Relaxed structures: Fm-3m LiH(100) on F-43m InSb(100)

5 cells of LiH(100) on 2 of InSb(100), with [031] along [001]; the film is strained by +3.4% and +3.4% in the plane and −1.4% along its normal. The learned potential PET-MAD placed the film on the substrate, for up to three pairs of terminations. DFT then relaxed up to 6 Å on each side of the interface, with the rest of the substrate held and the rest of the film rigid, and the same atoms of each slab alone.

The interface (45 H, 14 In, 45 Li and 14 Sb atoms), relaxed in r2SCAN+rVV10:
118
Lattice="4.6157 4.6157 0 -4.6157 4.6157 0 0 0 51.84" pbc="T T F"
Sb -0.364 2.307 6.768
In -2.288 6.902 6.793
Sb 0.401 6.923 6.77
In -4.61 4.614 8.464
In 0.002 4.613 8.463
Sb -2.303 4.629 10.121
Sb 2.312 4.602 10.118
In -2.308 2.308 11.735
In 2.308 2.308 11.735
Sb 0 2.308 13.367
Sb 0 6.923 13.367
In 0 0 14.998
In 0 4.616 14.998
Sb -2.308 4.616 16.63
Sb 2.308 4.616 16.63
In -2.308 2.308 18.262
In 2.308 2.308 18.262
Sb 0 2.308 19.894
Sb 0 6.923 19.894
In 0 0 21.526
In 0 4.616 21.526
Sb -2.297 4.604 23.135
Sb 2.297 4.623 23.134
In -2.307 6.922 24.733
In 2.307 6.921 24.77
Sb 0.021 1.933 26.43
Sb -0.021 7.282 26.436
In 0.004 4.606 27.039
H 0.03 4.595 29.087
Li 0.025 9.199 29.208
Li 0.948 2.603 29.335
Li -0.891 6.568 29.343
H 2.732 3.709 29.39
H -2.678 5.457 29.378
H -0.932 1.849 29.55
Li -1.925 3.581 29.505
Li 1.979 5.58 29.508
H 0.99 7.316 29.547
Li -0.843 1.807 31.404
H 0.95 2.749 31.365
H -1.784 3.697 31.406
Li 2.785 3.675 31.357
Li 0.028 4.583 31.444
Li -2.73 5.49 31.355
H 1.84 5.469 31.408
H -0.894 6.416 31.365
Li 0.901 7.358 31.404
H 0.029 9.198 31.393
H -0.894 1.814 33.369
Li 0.965 2.729 33.362
Li -1.821 3.659 33.364
H 2.795 3.653 33.364
H 0.028 4.582 33.371
H -2.738 5.511 33.364
Li 1.878 5.505 33.364
Li -0.909 6.434 33.362
H 0.952 7.35 33.369
Li 0.029 9.198 33.353
Li -0.895 1.813 35.342
H 0.952 2.736 35.342
H -1.818 3.659 35.342
Li 2.798 3.659 35.342
Li 0.029 4.582 35.342
Li -2.741 5.505 35.342
H 1.875 5.505 35.342
H -0.895 6.428 35.342
Li 0.952 7.351 35.342
H 0.029 9.198 35.342
H -0.895 1.813 37.31
Li 0.952 2.736 37.31
Li -1.818 3.659 37.31
H 2.798 3.659 37.31
H 0.029 4.582 37.31
H -2.741 5.505 37.31
Li 1.875 5.505 37.31
Li -0.895 6.428 37.31
H 0.952 7.351 37.31
Li 0.029 9.198 37.31
Li -0.895 1.813 39.277
H 0.952 2.736 39.277
H -1.818 3.659 39.277
Li 2.798 3.659 39.277
Li 0.029 4.582 39.277
Li -2.741 5.505 39.277
H 1.875 5.505 39.277
H -0.895 6.428 39.277
Li 0.952 7.351 39.277
H 0.029 9.198 39.277
H -0.895 1.813 41.244
Li 0.952 2.736 41.244
Li -1.818 3.659 41.244
H 2.798 3.659 41.244
H 0.029 4.582 41.244
H -2.741 5.505 41.244
Li 1.875 5.505 41.244
Li -0.895 6.428 41.244
H 0.952 7.351 41.244
Li 0.029 9.198 41.244
Li -0.889 1.818 43.206
H 0.951 2.737 43.196
H -1.818 3.66 43.196
Li 2.804 3.664 43.206
Li 0.034 4.587 43.206
Li -2.735 5.511 43.206
H 1.875 5.507 43.196
H -0.895 6.43 43.196
Li 0.957 7.357 43.206
H 0.028 9.199 43.196
Li 0.952 2.737 45.114
Li -1.817 3.66 45.114
Li 1.875 5.506 45.114
Li -0.894 6.429 45.114
Li 0.029 9.199 45.114
H -0.893 1.816 45.181
H 2.8 3.662 45.181
H 0.031 4.585 45.181
H -2.739 5.508 45.181
H 0.954 7.355 45.181

The strained slab of Fm-3m LiH(100) alone (45 H and 45 Li atoms), relaxed in r2SCAN+rVV10:
90
Lattice="4.6157 4.6157 0 -4.6157 4.6157 0 0 0 28.8" pbc="T T F"
H -0.894 1.81 6.514
H 2.797 3.656 6.514
H 0.029 4.579 6.514
H -2.741 5.502 6.514
H 0.952 7.348 6.514
Li 0.951 2.733 6.569
Li -1.819 3.654 6.57
Li 1.876 5.502 6.57
Li -0.894 6.423 6.569
Li 0.028 9.194 6.57
Li -0.895 1.808 8.49
H 0.952 2.733 8.496
H -1.817 3.656 8.497
Li 2.797 3.655 8.489
Li 0.028 4.578 8.489
Li -2.741 5.501 8.489
H 1.875 5.501 8.497
H -0.894 6.425 8.497
Li 0.951 7.348 8.49
H 0.029 9.194 8.497
H -0.894 1.808 10.457
Li 0.951 2.731 10.457
Li -1.819 3.654 10.457
H 2.799 3.655 10.457
H 0.029 4.578 10.457
H -2.74 5.501 10.457
Li 1.873 5.5 10.457
Li -0.895 6.423 10.457
H 0.952 7.347 10.457
Li 0.027 9.193 10.457
Li -0.894 1.807 12.416
H 0.952 2.73 12.416
H -1.817 3.654 12.416
Li 2.798 3.654 12.416
Li 0.029 4.577 12.416
Li -2.741 5.5 12.416
H 1.875 5.5 12.416
H -0.894 6.423 12.416
Li 0.952 7.346 12.416
H 0.029 9.192 12.416
H -0.894 1.807 14.384
Li 0.952 2.73 14.384
Li -1.817 3.654 14.384
H 2.798 3.654 14.384
H 0.029 4.577 14.384
H -2.741 5.5 14.384
Li 1.875 5.5 14.384
Li -0.894 6.423 14.384
H 0.952 7.346 14.384
Li 0.029 9.192 14.384
Li -0.894 1.807 16.351
H 0.952 2.73 16.351
H -1.817 3.654 16.351
Li 2.798 3.654 16.351
Li 0.029 4.577 16.351
Li -2.741 5.5 16.351
H 1.875 5.5 16.351
H -0.894 6.423 16.351
Li 0.952 7.346 16.351
H 0.029 9.192 16.351
H -0.894 1.807 18.318
Li 0.952 2.73 18.318
Li -1.817 3.654 18.318
H 2.798 3.654 18.318
H 0.029 4.577 18.318
H -2.741 5.5 18.318
Li 1.875 5.5 18.318
Li -0.894 6.423 18.318
H 0.952 7.346 18.318
Li 0.029 9.192 18.318
Li -0.889 1.813 20.28
H 0.952 2.732 20.27
H -1.818 3.655 20.27
Li 2.804 3.659 20.28
Li 0.034 4.582 20.28
Li -2.735 5.505 20.28
H 1.875 5.502 20.27
H -0.894 6.425 20.27
Li 0.958 7.351 20.28
H 0.029 9.194 20.27
Li 0.952 2.731 22.188
Li -1.817 3.655 22.188
Li 1.875 5.501 22.188
Li -0.894 6.424 22.188
Li 0.029 9.193 22.188
H -0.892 1.81 22.255
H 2.8 3.657 22.255
H 0.031 4.58 22.255
H -2.739 5.503 22.255
H 0.954 7.349 22.255

The interface (45 H, 14 In, 45 Li and 14 Sb atoms), relaxed in r2SCAN+rVV10:
118
Lattice="4.6157 4.6157 0 -4.6157 4.6157 0 0 0 53.76" pbc="T T F"
Sb 0.006 2.305 6.717
In 0.005 0.554 8.825
In 0.006 4.045 8.829
Sb -2.301 4.619 10.353
Sb 2.311 4.62 10.355
In -2.288 6.929 12.014
In 2.287 6.929 12.012
Sb 0 2.308 13.636
Sb 0 6.923 13.636
In 0 0 15.268
In 0 4.616 15.268
Sb -2.308 4.616 16.899
Sb 2.308 4.616 16.899
In -2.308 2.308 18.531
In 2.308 2.308 18.531
Sb 0 2.308 20.163
Sb 0 6.923 20.163
In 0 0 21.795
In 0 4.616 21.795
Sb -2.308 4.616 23.427
Sb 2.308 4.616 23.427
In 2.235 2.3 25.039
In 2.214 6.932 25.052
Sb -0.074 2.556 26.69
Sb -0.09 6.781 26.706
In -4.299 4.681 27.836
In 0.964 4.697 28.551
Sb -1.994 3.987 29.384
H -2.342 4.665 31.027
Li 1.331 1.718 31.29
Li -1.424 2.16 31.342
Li 0.316 7.919 31.307
H -0.483 0.557 31.364
Li 2.262 4.266 31.353
Li -0.333 5.278 31.384
H -1.402 7.109 31.411
H 0.449 3.37 31.465
H 1.347 6.098 31.498
Li -0.46 0.554 33.317
H 1.375 1.483 33.306
H -1.435 2.469 33.32
Li 0.406 3.379 33.331
H -0.542 5.196 33.34
Li -1.442 7.054 33.322
H 0.484 8.013 33.31
Li -2.335 4.297 33.427
H 2.295 4.286 33.377
Li 1.386 6.145 33.354
H -0.481 0.601 35.313
Li 1.347 1.529 35.317
Li -1.405 2.433 35.317
H 0.426 3.36 35.316
H -2.339 4.291 35.325
Li 2.282 4.287 35.304
Li -0.488 5.222 35.319
H 1.35 6.142 35.32
H -1.409 7.057 35.315
Li 0.426 7.979 35.319
Li -0.491 0.598 37.295
H 1.355 1.521 37.295
H -1.414 2.444 37.295
Li 0.432 3.367 37.295
Li -2.337 4.29 37.295
H 2.278 4.29 37.295
H -0.491 5.214 37.295
Li 1.355 6.137 37.295
Li -1.414 7.06 37.295
H 0.432 7.983 37.295
H -0.491 0.598 39.263
Li 1.355 1.521 39.263
Li -1.414 2.444 39.263
H 0.432 3.367 39.263
H -2.337 4.29 39.263
Li 2.278 4.29 39.263
Li -0.491 5.214 39.263
H 1.355 6.137 39.263
H -1.414 7.06 39.263
Li 0.432 7.983 39.263
Li -0.491 0.598 41.23
H 1.355 1.521 41.23
H -1.414 2.444 41.23
Li 0.432 3.367 41.23
Li -2.337 4.29 41.23
H 2.278 4.29 41.23
H -0.491 5.214 41.23
Li 1.355 6.137 41.23
Li -1.414 7.06 41.23
H 0.432 7.983 41.23
H -0.491 0.598 43.197
Li 1.355 1.521 43.197
Li -1.414 2.444 43.197
H 0.432 3.367 43.197
H -2.337 4.29 43.197
Li 2.278 4.29 43.197
Li -0.491 5.214 43.197
H 1.355 6.137 43.197
H -1.414 7.06 43.197
Li 0.432 7.983 43.197
H 1.355 1.523 45.15
H -1.415 2.446 45.15
H 2.278 4.292 45.15
H -0.491 5.215 45.15
H 0.432 7.985 45.15
Li -0.486 0.603 45.159
Li 0.437 3.373 45.159
Li -2.332 4.296 45.159
Li 1.361 6.142 45.159
Li -1.409 7.065 45.159
H -0.489 0.601 47.134
Li 1.355 1.522 47.067
Li -1.414 2.445 47.067
H 0.434 3.371 47.134
H -2.336 4.294 47.134
Li 2.278 4.292 47.067
Li -0.491 5.215 47.067
H 1.357 6.14 47.134
H -1.412 7.063 47.134
Li 0.432 7.984 47.067
